Relaxed surfaces of AgVMoTeO8 (P-1)

Miller indices refer to the conventional cell with roughly a = 10.9 Å, b = 5.9 Å, c = 6.2 Å, alpha = 81.5°, beta = 106.3°, gamma = 85.1°. A slab's termination, or an adsorbate's site, needn't be the most stable one. Unless it was free, the lattice is the bulk crystal's, which may come from another functional.

A (10-1) slab with H2O added as an adsorbate (4 Ag, 2 H, 4 Mo, 33 O, 4 Te and 4 V atoms), relaxed in r2SCAN with the first 15 atoms held:
51
Lattice="5.8561 0 0 -1.8537 10.7963 0 0 0 26.225" pbc="T T F"
O -0.315 4.13 6.065
Ag 3.649 3.296 6.564
O 1.535 5.885 7.296
Mo 0.441 4.587 7.573
O 1.82 3.215 7.702
O -0.152 8.651 7.71
O 0.414 0.938 7.82
O 3.323 1.219 7.969
O 2.761 9.443 8.056
O -0.931 5.562 8.439
V 4.759 0.248 8.512
Te 3.063 7.367 8.759
Te 1.745 1.654 9.007
O -0.019 3.56 9.258
V 0.033 8.788 9.276
O 0.167 10.441 9.688
O 1.5 7.826 9.8
O 2.982 5.764 9.966
O 4.369 8.111 9.974
O 4.929 0.345 10.116
Mo 4.462 4.526 10.154
O 3.505 3.124 10.546
O -0.603 5.116 11.556
Ag 1.548 6.159 11.719
Ag 4.298 1.305 12.013
O 0.637 2.268 12.165
O 2.348 4.319 13.134
Mo 1.403 2.916 13.557
O 0.879 7.08 13.627
O 2.893 1.68 13.778
O -0.399 10.163 13.804
O 2.468 10.383 13.947
O 3.813 7.808 14.051
O -0.022 3.864 14.381
V 3.941 9.445 14.487
Te 4.037 5.747 14.693
Te 2.784 0.094 14.988
V 1.027 7.164 15.232
O 0.99 1.97 15.325
O 1.147 8.76 15.701
O 2.483 6.209 15.757
O 3.924 4.132 15.891
O -0.485 6.431 15.915
Mo -0.452 2.912 16.112
O 4.087 9.561 16.061
O 4.414 1.555 16.47
O 0.258 3.562 17.585
Ag 2.284 4.38 17.595
H 4.31 6.053 18.45
H 4.866 4.62 18.495
O 4.112 5.169 18.784

A (10-1) slab with H2O added as an adsorbate (4 Ag, 2 H, 4 Mo, 33 O, 4 Te and 4 V atoms), relaxed in r2SCAN with the first 15 atoms held:
51
Lattice="5.8561 0 0 -1.8537 10.7963 0 0 0 26.225" pbc="T T F"
O -0.315 4.13 6.065
Ag 3.649 3.296 6.564
O 1.535 5.885 7.296
Mo 0.441 4.587 7.573
O 1.82 3.215 7.702
O -0.152 8.651 7.71
O 0.414 0.938 7.82
O 3.323 1.219 7.969
O 2.761 9.443 8.056
O -0.931 5.562 8.439
V 4.759 0.248 8.512
Te 3.063 7.367 8.759
Te 1.745 1.654 9.007
O -0.019 3.56 9.258
V 0.033 8.788 9.276
O 0.166 10.442 9.687
O 1.501 7.828 9.8
O 2.98 5.765 9.965
O 4.37 8.111 9.974
O 4.928 0.347 10.116
Mo 4.461 4.528 10.153
O 3.503 3.126 10.545
O -0.605 5.121 11.555
Ag 1.542 6.179 11.716
Ag 4.285 1.309 12.011
O 0.613 2.297 12.178
O 2.343 4.345 13.12
Mo 1.393 2.948 13.559
O 0.846 7.114 13.608
O 2.875 1.706 13.775
O -0.416 10.19 13.795
O 2.451 10.411 13.943
O 3.795 7.832 14.017
O -0.014 3.918 14.39
V 3.925 9.464 14.47
Te 4.022 5.767 14.662
Te 2.766 0.119 14.984
V 1.005 7.191 15.213
O 0.972 2.005 15.324
O 2.466 6.239 15.722
O 1.133 8.783 15.686
O 3.896 4.154 15.858
O -0.512 6.46 15.898
O 4.075 9.563 16.044
Mo -0.475 2.946 16.105
O 4.396 1.583 16.456
O 0.221 3.607 17.58
Ag 2.224 4.475 17.59
H 4.302 6.182 17.986
H 4.804 4.811 18.41
O 4.079 5.443 18.567

A (10-1) slab with NH3 added as an adsorbate (4 Ag, 3 H, 4 Mo, 1 N, 32 O, 4 Te and 4 V atoms), relaxed in r2SCAN with the first 15 atoms held:
52
Lattice="5.8561 0 0 -1.8537 10.7963 0 0 0 26.225" pbc="T T F"
O -0.315 4.13 6.065
Ag 3.649 3.296 6.564
O 1.535 5.885 7.296
Mo 0.441 4.587 7.573
O 1.82 3.215 7.702
O -0.152 8.651 7.71
O 0.414 0.938 7.82
O 3.323 1.219 7.969
O 2.761 9.443 8.056
O -0.931 5.562 8.439
V 4.759 0.248 8.512
Te 3.063 7.367 8.759
Te 1.745 1.654 9.007
O -0.019 3.56 9.258
V 0.033 8.788 9.276
O 0.166 10.442 9.688
O 1.501 7.826 9.799
O 2.982 5.764 9.967
O 4.369 8.111 9.974
O 4.927 0.345 10.116
Mo 4.463 4.527 10.155
O 3.505 3.126 10.549
O -0.601 5.118 11.556
Ag 1.553 6.16 11.721
Ag 4.287 1.295 12.014
O 0.627 2.262 12.164
O 2.335 4.313 13.146
Mo 1.386 2.908 13.56
O 0.864 7.1 13.607
O 2.88 1.672 13.778
O -0.409 10.154 13.808
O 3.803 7.799 14.026
O 2.461 10.379 13.955
O -0.043 3.858 14.378
V 3.931 9.428 14.484
Te 4.022 5.723 14.681
Te 2.773 0.091 14.989
V 1.015 7.165 15.214
O 0.973 1.966 15.318
O 2.468 6.211 15.731
O 1.14 8.754 15.706
O 3.923 4.14 15.911
O -0.498 6.43 15.894
Mo -0.465 2.919 16.118
O 4.08 9.519 16.061
O 4.415 1.555 16.488
O 0.283 3.559 17.579
Ag 2.171 4.523 17.806
H 4.14 6.321 17.968
H 4.749 4.89 18.457
N 3.959 5.525 18.576
H 3.952 5.855 19.533

A (10-1) slab with NH3 added as an adsorbate (4 Ag, 3 H, 4 Mo, 1 N, 32 O, 4 Te and 4 V atoms), relaxed in r2SCAN with the first 15 atoms held:
52
Lattice="5.8561 0 0 -1.8537 10.7963 0 0 0 26.225" pbc="T T F"
O -0.315 4.13 6.065
Ag 3.649 3.296 6.564
O 1.535 5.885 7.296
Mo 0.441 4.587 7.573
O 1.82 3.215 7.702
O -0.152 8.651 7.71
O 0.414 0.938 7.82
O 3.323 1.219 7.969
O 2.761 9.443 8.056
O -0.931 5.562 8.439
V 4.759 0.248 8.512
Te 3.063 7.367 8.759
Te 1.745 1.654 9.007
O -0.019 3.56 9.258
V 0.033 8.788 9.276
O 0.165 10.442 9.687
O 1.501 7.828 9.8
O 2.98 5.764 9.964
O 4.37 8.111 9.974
O 4.926 0.348 10.116
Mo 4.463 4.53 10.154
O 3.506 3.129 10.553
O -0.602 5.129 11.552
Ag 1.542 6.191 11.716
Ag 4.296 1.324 12.012
O 0.625 2.313 12.173
O 2.339 4.372 13.131
Mo 1.389 2.971 13.559
O 0.858 7.177 13.582
O 2.883 1.74 13.783
O -0.407 10.228 13.809
O 3.804 7.873 14.003
O 2.464 10.451 13.953
O -0.033 3.935 14.375
V 3.933 9.493 14.478
Te 4.025 5.785 14.657
Te 2.776 0.156 14.991
V 1.015 7.235 15.188
O 0.97 2.037 15.321
O 2.467 6.28 15.699
O 1.142 8.822 15.69
O 3.919 4.212 15.889
O -0.498 6.5 15.87
Mo -0.463 2.996 16.114
O 4.078 9.57 16.057
O 4.415 1.637 16.496
O 0.279 3.65 17.572
Ag 2.162 4.625 17.792
H 4.126 6.432 17.932
H 4.735 5.01 18.436
N 3.944 5.644 18.547
H 3.934 5.981 19.501

A (10-1) slab (4 Ag, 4 Mo, 32 O, 4 Te and 4 V atoms), relaxed in r2SCAN with the first 15 atoms held:
48
Lattice="5.8561 0 0 -1.8537 10.7963 0 0 0 26.225" pbc="T T F"
O -0.315 4.13 6.065
Ag 3.649 3.296 6.564
O 1.535 5.885 7.296
Mo 0.441 4.587 7.573
O 1.82 3.215 7.702
O -0.152 8.651 7.71
O 0.414 0.938 7.82
O 3.323 1.219 7.969
O 2.761 9.443 8.056
O -0.931 5.562 8.439
V 4.759 0.248 8.512
Te 3.063 7.367 8.759
Te 1.745 1.654 9.007
O -0.019 3.56 9.258
V 0.033 8.788 9.276
O 0.165 10.442 9.687
O 1.501 7.827 9.799
O 2.982 5.766 9.964
O 4.369 8.112 9.974
O 4.928 0.347 10.116
Mo 4.467 4.534 10.157
O 3.504 3.138 10.558
O -0.599 5.139 11.553
Ag 1.557 6.179 11.723
Ag 4.277 1.33 11.999
O 0.583 2.356 12.169
O 2.324 4.369 13.162
Mo 1.366 2.971 13.565
O 0.906 7.17 13.6
O 2.857 1.744 13.76
O -0.393 10.204 13.755
O 2.478 10.476 13.925
O 3.82 7.864 14.031
V 3.947 9.519 14.449
O -0.016 3.936 14.451
Te 4.081 5.857 14.707
Te 2.773 0.148 14.966
V 1.07 7.262 15.205
O 0.925 1.961 15.298
O 2.508 6.295 15.748
O 1.208 8.86 15.667
O -0.439 6.563 15.894
O 4.007 4.293 16.014
O 4.122 9.651 16.016
Mo -0.464 2.93 16.149
O 4.309 1.622 16.426
Ag 2.185 4.219 17.162
O 0.285 3.397 17.658
